Relaxed structures: P42/mnm MgTa2O6(101) on R-3m B(01-12)

1 cell of MgTa2O6(101) on 2 of B(01-12), with [010] along [2-1-10]; the film is strained by +4.0% and −2.3% in the plane and −0.9% along its normal. The learned potential PET-MAD placed the film on the substrate, for up to three pairs of terminations. DFT then relaxed up to 6 Å on each side of the interface, with the rest of the substrate held and the rest of the film rigid, and the same atoms of each slab alone.

The interface (120 B, 10 Mg, 60 O and 20 Ta atoms), relaxed in r2SCAN+rVV10:
210
Lattice="4.896 0 0 0 10.0747 0 0 0 51.84" pbc="T T F"
B 2.45 2.429 6.793
B 2.45 7.467 6.793
B 1.639 3.79 7.144
B 3.258 3.792 7.139
B 1.639 8.828 7.144
B 3.258 8.83 7.139
B 0.881 2.325 7.688
B 4.014 2.328 7.685
B 0.881 7.362 7.688
B 4.014 7.366 7.685
B 2.448 1.377 8.132
B 2.448 6.414 8.132
B 2.449 4.796 8.244
B 2.449 9.834 8.244
B 0.984 3.832 8.735
B 3.911 3.833 8.732
B 0.984 8.869 8.735
B 3.911 8.871 8.732
B 1.583 2.267 9.361
B 3.313 2.269 9.36
B 1.583 7.304 9.361
B 3.313 7.306 9.36
B 2.447 3.778 9.742
B 2.447 8.815 9.742
B 4.895 4.814 10.122
B 4.895 9.851 10.122
B 0.874 1.282 10.511
B 4.024 1.284 10.509
B 0.874 6.319 10.511
B 4.024 6.321 10.509
B 1.443 4.736 11.156
B 3.453 4.736 11.156
B 1.443 9.773 11.156
B 3.453 9.773 11.156
B 0 3.766 11.605
B 0 8.804 11.605
B 0 2.107 11.745
B 0 7.144 11.745
B 1.443 1.138 12.194
B 3.453 1.138 12.194
B 1.443 6.175 12.194
B 3.453 6.175 12.194
B 0.871 4.613 12.854
B 4.025 4.613 12.854
B 0.871 9.65 12.854
B 4.025 9.65 12.854
B 0 1.101 13.225
B 0 6.139 13.225
B 2.448 2.114 13.634
B 2.448 7.152 13.634
B 1.577 3.64 14.006
B 3.319 3.64 14.006
B 1.577 8.677 14.006
B 3.319 8.677 14.006
B 1.005 2.078 14.666
B 3.891 2.078 14.666
B 1.005 7.115 14.666
B 3.891 7.115 14.666
B 2.448 1.108 15.114
B 2.448 6.146 15.114
B 2.448 4.487 15.255
B 2.448 9.524 15.255
B 1.005 3.517 15.703
B 3.891 3.517 15.703
B 1.005 8.554 15.703
B 3.891 8.554 15.703
B 1.577 1.955 16.363
B 3.319 1.955 16.363
B 1.577 6.992 16.363
B 3.319 6.992 16.363
B 2.448 3.481 16.735
B 2.448 8.518 16.735
B 0 4.494 17.144
B 0 9.531 17.144
B 0.871 0.982 17.515
B 4.025 0.982 17.515
B 0.871 6.019 17.515
B 4.025 6.019 17.515
B 1.443 4.457 18.175
B 3.453 4.457 18.175
B 1.443 9.495 18.175
B 3.453 9.495 18.175
B 0 3.488 18.624
B 0 8.525 18.624
B 0 1.828 18.764
B 0 6.866 18.764
B 1.443 0.862 19.222
B 3.452 0.855 19.22
B 1.439 5.895 19.216
B 3.454 5.895 19.206
B 0.864 4.328 19.867
B 4.016 4.328 19.858
B 0.879 9.375 19.878
B 4.036 9.37 19.872
B 4.89 5.85 20.235
B 4.892 0.828 20.252
B 2.423 1.83 20.663
B 2.463 6.876 20.655
B 1.568 3.352 21.004
B 3.298 3.358 21.002
B 3.344 8.402 21.032
B 1.608 8.427 21.053
B 0.989 1.819 21.71
B 3.87 1.827 21.668
B 1.024 6.842 21.674
B 3.91 6.796 21.669
B 2.444 5.86 22.116
B 2.423 0.88 22.189
B 2.431 4.223 22.224
B 2.499 9.302 22.314
B 0.893 3.313 22.67
B 3.985 3.315 22.655
B 0.991 8.342 22.698
B 4.021 8.275 22.663
B 1.598 6.803 23.35
B 3.314 1.802 23.369
B 3.338 6.708 23.352
B 1.581 1.831 23.456
B 2.443 3.372 23.729
B 2.613 8.263 23.728
O 3.98 0.942 24.298
O 0.944 6.377 24.582
O 2.425 4.189 24.944
Mg 0.062 8.13 24.871
O 2.988 8.312 25.194
Ta 0.488 1.329 25.382
O 4.643 3.151 25.476
Ta 2.66 5.946 25.47
O 0.872 9.568 25.917
O 4.137 5.534 26.762
O 3.332 0.498 26.899
O 1.773 7.048 27.024
Ta 2.45 8.973 27.064
O 1.083 2.127 27.228
Ta 4.872 3.704 27.219
O 4.014 8.296 28.213
O 3.441 3.208 28.314
Mg 0.216 6.528 28.275
Mg 2.467 1.403 28.477
O 1.154 4.689 28.454
O 1.475 9.67 28.593
O 4.024 0.832 29.701
O 3.376 5.859 29.702
Ta 2.488 4.128 29.834
Ta 4.86 9.127 29.767
O 1.502 2.421 30.01
O 0.986 7.458 30.011
O 3.949 3.448 30.985
O 3.435 8.485 30.989
Ta 0.056 1.76 31.207
Ta 2.428 6.798 31.206
O 1.575 5.033 31.316
O 0.913 10.072 31.314
O 3.435 1.201 32.431
O 3.949 6.239 32.431
Mg 0.018 4.404 32.574
Mg 2.466 9.44 32.574
O 0.988 2.574 32.714
O 1.5 7.609 32.715
O 3.36 3.777 33.832
O 4.022 8.814 33.831
Ta 2.503 2.009 33.938
Ta 4.878 7.045 33.94
O 1.502 0.323 34.159
O 0.986 5.36 34.16
O 3.949 1.35 35.133
O 3.435 6.387 35.137
Ta 2.428 4.7 35.355
Ta 0.056 9.737 35.355
O 1.575 2.935 35.465
O 0.913 7.974 35.463
O 3.949 4.14 36.58
O 3.435 9.178 36.58
Mg 0.018 2.306 36.722
Mg 2.466 7.342 36.723
O 0.988 0.476 36.863
O 1.5 5.51 36.864
O 3.36 1.679 37.981
O 4.022 6.716 37.98
Ta 4.878 4.947 38.089
Ta 2.503 9.986 38.086
O 0.986 3.262 38.309
O 1.502 8.3 38.308
O 3.435 4.289 39.286
O 3.949 9.327 39.282
Ta 2.428 2.602 39.504
Ta 0.056 7.639 39.504
O 1.585 0.835 39.618
O 0.895 5.867 39.624
O 3.975 2.078 40.679
Mg 2.426 5.333 40.849
O 3.443 7.122 40.753
Mg 4.862 0.203 40.852
O 1.519 3.467 40.976
O 0.999 8.453 41.02
O 3.952 4.668 42.084
Ta 0.027 2.909 42.19
O 3.418 9.731 42.187
Ta 2.512 7.984 42.314
O 0.954 1.177 42.395
O 1.543 6.279 42.657
O 3.577 2.185 43.359
O 3.955 7.295 43.437
Ta 4.74 5.605 43.527
Ta 2.273 0.635 43.609
O 0.995 3.84 43.608
O 1.712 8.917 43.855
Mg 2.6 3.353 44.703
O 3.803 4.888 44.937
O 1.966 1.524 45.165

The strained slab of P42/mnm MgTa2O6(101) alone (10 Mg, 60 O and 20 Ta atoms), relaxed in r2SCAN+rVV10:
90
Lattice="4.896 0 0 0 10.0747 0 0 0 34.56" pbc="T T F"
O 4.53 0.174 6.754
O 1.461 6.875 6.979
Mg 0.27 8.415 7.214
O 4.287 2.854 8.059
Ta 4.855 1.057 8.309
O 3.563 7.917 8.312
Ta 2.421 6.177 8.379
O 1.634 4.482 8.496
O 1.255 9.58 8.561
O 4.111 5.492 9.276
O 3.529 0.508 9.511
Ta 0.184 3.789 9.59
O 1.088 2.037 9.742
Ta 2.597 8.857 9.749
O 1.628 7.095 9.831
O 3.566 3.31 10.891
O 4.088 8.314 10.949
Mg 2.547 1.481 11.074
Mg 0.088 6.441 11.072
O 1.105 4.651 11.169
O 1.648 9.687 11.246
O 4.16 0.856 12.302
O 3.447 5.903 12.29
Ta 2.603 4.122 12.385
Ta 0.116 9.159 12.451
O 1.617 2.442 12.644
O 1.101 7.479 12.645
O 4.065 3.469 13.618
O 3.551 8.506 13.622
Ta 0.171 1.781 13.84
Ta 2.544 6.819 13.84
O 1.029 0.018 13.948
O 1.691 5.054 13.95
O 3.551 1.222 15.064
O 4.064 6.259 15.064
Mg 0.134 4.425 15.207
Mg 2.582 9.461 15.208
O 1.104 2.595 15.348
O 1.615 7.629 15.349
O 3.475 3.798 16.466
O 4.138 8.835 16.465
Ta 2.619 2.03 16.571
Ta 0.097 7.066 16.574
O 1.617 0.344 16.793
O 1.101 5.381 16.793
O 4.065 1.371 17.767
O 3.551 6.408 17.771
Ta 2.544 4.721 17.988
Ta 0.171 9.758 17.989
O 1.691 2.956 18.099
O 1.029 7.995 18.096
O 4.064 4.161 19.213
O 3.551 9.198 19.213
Mg 0.134 2.327 19.356
Mg 2.582 7.363 19.357
O 1.104 0.497 19.496
O 1.615 5.531 19.498
O 3.475 1.7 20.614
O 4.138 6.737 20.613
Ta 0.097 4.968 20.722
Ta 2.619 10.007 20.72
O 1.101 3.283 20.942
O 1.617 8.32 20.941
O 3.551 4.31 21.92
O 4.065 9.348 21.915
Ta 2.544 2.623 22.137
Ta 0.171 7.66 22.137
O 1.701 0.856 22.251
O 1.011 5.888 22.258
O 4.091 2.099 23.313
O 3.559 7.143 23.387
Mg 0.082 0.224 23.486
Mg 2.542 5.354 23.483
O 1.635 3.487 23.61
O 1.115 8.473 23.653
O 4.067 4.689 24.718
Ta 0.142 2.93 24.824
O 3.534 9.752 24.82
Ta 2.627 8.004 24.948
O 1.069 1.198 25.029
O 1.659 6.299 25.291
O 3.693 2.206 25.992
O 4.07 7.316 26.071
Ta 2.389 0.656 26.242
O 1.111 3.861 26.242
Ta 4.856 5.626 26.161
O 1.827 8.938 26.488
Mg 2.716 3.374 27.336
O 3.918 4.909 27.57
O 2.082 1.544 27.799
